Relaxed structures: ZnO/Mg0.375Zn0.625O on Cd0.25Zn0.75O(0001)

Each layer is strained to the substrate's lattice, and an alloy is one quasirandom cell.

Bulk Mg0.375Zn0.625O, strained in its (0001) plane (6 Mg, 16 O and 10 Zn atoms), relaxed in r2SCAN+rVV10:
32
Lattice="6.64 0 0 -3.32 5.7504 0 0 0 9.9831" pbc="T T T"
O 1.653 0.962 0.646
O 4.982 0.96 0.655
O 0.004 3.836 0.726
O 3.314 3.83 0.663
Mg 0 1.907 1.168
Zn 3.315 1.901 1.187
Zn -1.672 4.81 1.183
Zn 1.67 4.811 1.206
O -0.002 1.92 3.146
O 3.313 1.908 3.188
O -1.664 4.795 3.182
O 1.657 4.794 3.214
Zn 1.636 0.957 3.702
Zn 4.995 0.971 3.695
Mg -0.01 3.828 3.657
Zn 3.327 3.832 3.686
O 0.008 3.83 5.634
O 1.649 0.953 5.708
O 4.988 0.955 5.701
O 3.318 3.833 5.692
Zn -0.009 1.944 6.213
Zn 3.325 1.918 6.181
Zn -1.642 4.763 6.185
Mg 1.653 4.784 6.161
O 1.671 4.794 8.139
O 0.001 1.919 8.216
O 3.322 1.916 8.175
O -1.659 4.785 8.18
Mg 1.675 0.955 8.646
Mg 4.968 0.955 8.654
Mg 3.319 3.823 8.66
Zn 0.017 3.855 8.696

A superlattice of the two layers (8 Mg, 48 O and 40 Zn atoms), relaxed in r2SCAN:
96
Lattice="6.64 0 0 -3.32 5.7504 0 0 0 30.1149" pbc="T T T"
O 1.657 0.961 0.702
O 4.983 0.962 0.703
O -0.001 3.834 0.672
O 3.32 3.835 0.701
Zn 0 1.927 1.227
Zn 3.32 1.918 1.218
Zn -1.655 4.79 1.219
Zn 1.655 4.79 1.214
O 0 1.919 3.225
O 3.319 1.917 3.219
O -1.659 4.792 3.22
O 1.658 4.792 3.216
Zn 1.66 0.959 3.743
Zn 4.979 0.958 3.741
Zn 0 3.836 3.745
Zn 3.319 3.834 3.739
O 1.66 0.958 5.744
O 4.979 0.958 5.742
O -0.001 3.834 5.745
O 3.319 3.833 5.741
Zn -0.001 1.916 6.264
Zn 3.32 1.917 6.264
Zn -1.661 4.792 6.265
Zn 1.66 4.792 6.265
O -0.001 1.916 8.262
O 3.319 1.916 8.264
O -1.66 4.792 8.264
O 1.659 4.792 8.264
Zn 1.658 0.958 8.784
Zn 4.981 0.958 8.783
Zn -0.001 3.832 8.782
Zn 3.319 3.833 8.78
O 1.656 0.958 10.783
O 4.982 0.958 10.782
O -0.001 3.83 10.781
O 3.319 3.834 10.777
Zn -0.001 1.917 11.309
Zn 3.32 1.917 11.291
Zn -1.66 4.79 11.296
Zn 1.659 4.79 11.295
O -0.002 1.918 13.316
O 3.32 1.917 13.284
O -1.659 4.786 13.294
O 1.657 4.787 13.292
Zn 1.67 0.952 13.806
Zn 4.969 0.951 13.809
Zn 0 3.841 13.824
Zn 3.318 3.831 13.812
O 1.655 0.959 15.797
O 4.981 0.955 15.803
O 0 3.818 15.833
O 3.316 3.83 15.807
Mg -0.001 1.898 16.301
Zn 3.317 1.904 16.323
Zn -1.662 4.799 16.315
Zn 1.657 4.797 16.33
O -0.004 1.922 18.271
O 3.315 1.913 18.319
O -1.661 4.794 18.309
O 1.647 4.789 18.335
Zn 1.637 0.959 18.836
Zn 4.994 0.967 18.831
Mg -0.016 3.824 18.797
Zn 3.324 3.838 18.825
O 1.652 0.958 20.834
O 4.986 0.951 20.83
O 0.008 3.834 20.764
O 3.313 3.84 20.824
Zn -0.009 1.944 21.347
Zn 3.327 1.922 21.322
Zn -1.643 4.77 21.327
Mg 1.648 4.784 21.304
O 0.001 1.911 23.342
O 3.323 1.918 23.31
O -1.661 4.79 23.315
O 1.671 4.795 23.272
Mg 1.678 0.957 23.79
Mg 4.965 0.953 23.796
Zn 0.015 3.849 23.833
Mg 3.319 3.826 23.8
O 1.653 0.966 25.765
O 4.989 0.965 25.768
O 0.005 3.828 25.835
O 3.32 3.836 25.773
Mg 0.002 1.905 26.303
Zn 3.32 1.908 26.307
Zn -1.665 4.809 26.308
Zn 1.67 4.811 26.318
O 0 1.933 28.276
O 3.321 1.918 28.302
O -1.654 4.794 28.305
O 1.655 4.794 28.312
Zn 1.645 0.963 28.818
Zn 4.996 0.964 28.818
Mg 0 3.837 28.808
Zn 3.322 3.843 28.812

A superlattice of the two layers (8 Mg, 48 O and 40 Zn atoms), relaxed in r2SCAN:
96
Lattice="6.64 0 0 -3.32 5.7504 0 0 0 30.1149" pbc="T T T"
O -0.001 1.922 0.706
O 3.321 1.918 0.705
O -1.656 4.79 0.703
O 1.66 4.793 0.675
Zn 1.661 0.958 1.215
Zn 4.979 0.953 1.218
Zn 0.008 3.841 1.226
Zn 3.316 3.838 1.216
O 1.66 0.959 3.216
O 4.981 0.958 3.218
O 0.002 3.835 3.223
O 3.32 3.835 3.217
Zn 0 1.917 3.738
Zn 3.32 1.918 3.735
Zn -1.661 4.793 3.738
Zn 1.662 4.793 3.74
O 0 1.917 5.74
O 3.32 1.917 5.737
O -1.66 4.793 5.74
O 1.661 4.793 5.742
Zn 1.66 0.959 6.262
Zn 4.98 0.959 6.262
Zn 0 3.834 6.261
Zn 3.32 3.834 6.262
O 1.66 0.958 8.264
O 4.981 0.958 8.263
O 0 3.834 8.262
O 3.32 3.834 8.263
Zn 0 1.918 8.784
Zn 3.321 1.917 8.781
Zn -1.659 4.791 8.784
Zn 1.66 4.792 8.783
O -0.001 1.92 10.783
O 3.321 1.918 10.778
O -1.658 4.79 10.784
O 1.658 4.791 10.783
Zn 1.661 0.959 11.292
Zn 4.979 0.958 11.297
Zn 0.001 3.834 11.311
Zn 3.319 3.833 11.299
O 1.661 0.958 13.286
O 4.976 0.955 13.295
O 0.001 3.835 13.32
O 3.315 3.831 13.299
Zn 0 1.904 13.812
Zn 3.317 1.913 13.817
Zn -1.67 4.799 13.81
Zn 1.667 4.797 13.826
O -0.003 1.917 15.802
O 3.313 1.91 15.816
O -1.66 4.789 15.805
O 1.646 4.785 15.834
Zn 1.644 0.95 16.341
Zn 4.986 0.96 16.333
Mg -0.015 3.824 16.302
Zn 3.323 3.836 16.32
O 4.985 0.947 18.334
O 1.65 0.954 18.342
O 0.008 3.83 18.27
O 3.313 3.837 18.322
Zn 3.326 1.92 18.824
Zn -1.645 4.763 18.83
Mg 1.649 4.78 18.81
Zn -0.012 1.94 18.856
O 3.322 1.916 20.812
O -1.663 4.784 20.818
O 1.671 4.791 20.778
O -0.002 1.907 20.852
Mg 4.962 0.948 21.303
Mg 1.678 0.953 21.289
Zn 0.015 3.847 21.336
Mg 3.317 3.822 21.309
O 1.654 0.963 23.261
O 4.987 0.958 23.275
O 0.005 3.827 23.34
O 3.316 3.833 23.282
Mg 0.002 1.902 23.797
Zn 3.318 1.903 23.809
Zn -1.667 4.809 23.807
Zn 1.668 4.808 23.835
O 0 1.929 25.766
O 3.318 1.915 25.801
O -1.657 4.795 25.8
O 1.651 4.793 25.835
Zn 1.641 0.962 26.319
Zn 4.996 0.973 26.318
Mg -0.011 3.829 26.301
Zn 3.328 3.839 26.311
O 1.658 0.961 28.312
O 4.984 0.956 28.312
O 0.014 3.843 28.275
O 3.317 3.84 28.311
Zn -0.006 1.937 28.827
Zn 3.327 1.923 28.816
Zn -1.649 4.78 28.817
Mg 1.662 4.795 28.81
